Relaxed surfaces of ZrHfSe3S (P3m1)

Miller indices refer to the conventional cell with roughly a = 3.7 Å, c = 13.0 Å. A slab's termination, or an adsorbate's site, needn't be the most stable one. Unless it was free, the lattice is the bulk crystal's, which may come from another functional.

A (0001) slab (1 Hf, 1 S, 3 Se and 1 Zr atoms), relaxed in r2SCAN with the first 2 atoms held:
6
Lattice="3.7584 0 0 -1.8792 3.2549 0 0 0 24.4064" pbc="T T F"
S 0 2.17 10.439
Se 1.879 1.085 13.738
Se 1.879 1.085 7.502
Hf 0 0 9.083
Zr 0 0 15.32
Se 0 2.17 16.903

A (11-20) slab (6 Hf, 6 S, 18 Se and 6 Zr atoms), relaxed in r2SCAN:
36
Lattice="6.5098 0 0 0 12.7337 0 0 0 24.396" pbc="T T F"
Se 2.032 1.345 7.222
Se 4.493 5.259 7.205
Se 4.476 11.337 7.222
S 1.969 7.772 7.497
Zr 6.508 12.71 7.806
Hf 0.007 6.509 7.979
Zr 3.254 12.71 9.1
Hf 3.248 6.492 9.156
Se 5.402 1.593 9.416
Se 1.106 11.096 9.419
Se 1.14 4.818 9.451
S 5.393 7.885 9.579
Se 2.179 1.544 11.194
Se 4.355 4.853 11.188
S 2.163 7.801 11.217
Se 4.328 11.145 11.193
Zr 6.509 12.712 11.41
Hf 0.008 6.426 11.459
Hf 3.263 6.426 12.937
Zr 3.254 12.712 12.986
Se 5.434 1.544 13.202
Se 1.101 4.853 13.208
S 5.418 7.801 13.179
Se 1.073 11.145 13.203
S 2.138 7.885 14.817
Se 4.394 4.818 14.945
Se 2.147 1.593 14.98
Se 4.361 11.096 14.977
Hf 6.503 6.492 15.24
Zr 6.509 12.71 15.296
Hf 3.261 6.509 16.417
Zr 3.253 12.71 16.591
S 5.224 7.772 16.899
Se 5.287 1.345 17.174
Se 1.238 5.259 17.191
Se 1.221 11.337 17.174

A (10-16) slab (6 Hf, 6 S, 18 Se and 6 Zr atoms), relaxed in r2SCAN with the first 24 atoms held:
36
Lattice="3.7584 0 0 0 23.314 0 0 0 27.7285" pbc="T T F"
Se 0 22.128 11.056
Zr 0 1.497 11.198
Se 1.879 10.541 11.164
Se 0 4.18 11.34
Hf 1.879 13.224 11.305
S 1.879 15.782 11.256
Se 1.879 19.401 12.833
Se 0 7.815 12.942
S 0 13.056 13.033
Zr 1.879 22.085 12.976
Se 1.879 1.453 13.117
Hf 0 10.497 13.082
Se 0 16.675 14.611
Se 1.879 5.088 14.719
S 1.879 10.329 14.811
Zr 0 19.358 14.754
Hf 1.879 7.771 14.86
Se 0 22.041 14.895
Se 1.879 13.948 16.389
Se 0 2.362 16.497
Zr 1.879 16.632 16.531
Hf 0 5.044 16.638
S 0 7.603 16.589
Se 1.879 19.314 16.673
Se 0 4.976 7.803
Se 1.879 16.548 7.882
Se 1.879 1.55 9.218
Zr 1.879 4.143 9.339
Se 0 13.206 9.335
Hf 0 15.774 9.441
S 1.879 4.986 18.411
Zr 0 13.985 18.389
Hf 1.879 2.538 18.499
Se 0 16.577 18.512
S 0 1.937 19.919
Se 1.879 13.148 19.924

A (10-14) slab (5 Hf, 5 S, 15 Se and 5 Zr atoms), relaxed in r2SCAN with the first 13 atoms held:
30
Lattice="3.7584 0 0 0 18.2114 0 0 0 27.8862" pbc="T T F"
Zr 0 4.244 11.668
Hf 0 13.438 11.759
Se 0 1.584 12.052
Se 0 10.78 12.144
S 1.879 13.611 13.487
Se 1.879 4.575 13.559
Zr 1.879 1.917 13.944
Hf 1.879 11.111 14.034
Se 1.879 17.468 14.328
Se 1.879 8.453 14.42
Se 0 2.248 15.834
S 0 11.284 15.763
Zr 0 17.801 16.219
Se 0 6.855 7.561
Se 0 16.168 7.872
Zr 1.879 6.384 9.244
Hf 1.879 15.626 9.521
Se 1.879 3.837 9.723
Se 1.879 13.075 9.817
Se 0 6.864 11.189
S 0 15.889 11.328
Hf 0 8.783 16.272
Se 0 15.183 16.705
Se 0 6.207 16.831
S 1.879 9.193 18.023
Se 1.879 -0.001 18.164
Hf 1.879 6.863 18.735
Zr 1.879 15.664 18.651
S 0 6.628 20.257
Se 0 15.2 20.335
